Relaxed point defects in ZrNbAl6 (P4/mmm)

Each is one defect in a periodic cell, named by the atoms that it adds and removes. Nearby atoms may have rearranged, and its site needn't be the most stable one. Unless it was free, the lattice is the bulk crystal's, which may come from another functional.

One interstitial Ne atom (Al48Nb8NeZr8), relaxed in r2SCAN with the lattice free:
65
Lattice="-7.8131 -7.8131 0 7.8131 0 -8.853 15.6263 -15.6263 -17.7059" pbc="T T T"
Nb 13.659 -21.499 -22.157
Al 15.61 -19.54 -22.184
Nb 17.569 -17.588 -22.157
Al 11.719 -19.536 -22.112
Al 15.606 -15.649 -22.112
Al 11.704 -21.499 -19.997
Al 13.655 -19.525 -19.991
Al 11.73 -17.6 -19.991
Al 15.595 -17.585 -19.991
Al 13.67 -15.66 -19.991
Al 17.569 -15.634 -19.997
Al 15.621 -13.686 -19.997
Al 17.569 -11.737 -19.997
Al 9.756 -17.578 -17.79
Al 13.648 -13.686 -17.79
Zr 11.711 -19.544 -17.736
Al 13.663 -17.592 -17.724
Zr 7.801 -15.641 -17.691
Zr 11.711 -15.641 -17.691
Zr 15.614 -15.641 -17.736
Zr 11.711 -11.731 -17.691
Zr 15.614 -11.731 -17.736
Al 9.756 -13.686 -16.563
Al 5.865 -19.517 -15.474
Al 7.774 -17.608 -15.474
Al 11.738 -9.764 -15.474
Al 13.647 -7.855 -15.474
Al 9.756 -15.845 -15.374
Al 7.597 -13.686 -15.374
Al 11.915 -13.686 -15.374
Al 9.756 -11.527 -15.374
Nb 5.849 -17.592 -13.301
Nb 5.853 -13.686 -13.304
Nb 9.756 -13.686 -13.349
Al 7.792 -11.722 -13.259
Nb 9.756 -9.783 -13.304
Al 11.715 -7.831 -13.332
Al 4.028 -13.686 -11.261
Al 9.756 -7.958 -11.261
Al 7.671 -5.873 -11.261
Al 9.756 -3.788 -11.261
Al 5.857 -11.712 -11.138
Al 3.917 -9.772 -11.138
Al 7.782 -9.787 -11.138
Al 5.842 -7.847 -11.138
Ne 1.943 -13.686 -9.874
Al 1.943 -9.794 -8.937
Al 5.849 -9.779 -8.871
Zr 3.898 -7.828 -8.883
Al 5.864 -5.873 -8.937
Zr -0.012 -11.731 -8.839
Al 1.943 -5.873 -8.843
Al -0.039 -9.764 -6.621
Al -1.948 -7.855 -6.621
Al 1.943 -7.832 -6.628
Al -0.017 -5.873 -6.628
Al 3.902 -5.873 -6.628
Al 1.943 -3.913 -6.628
Al 5.834 -3.891 -6.621
Al 3.925 -1.982 -6.621
Al -0.016 -7.831 -4.479
Al 3.901 -3.914 -4.479
Nb -1.964 -9.779 -4.448
Al -3.907 -7.836 -4.406
Nb 1.943 -5.873 -4.447
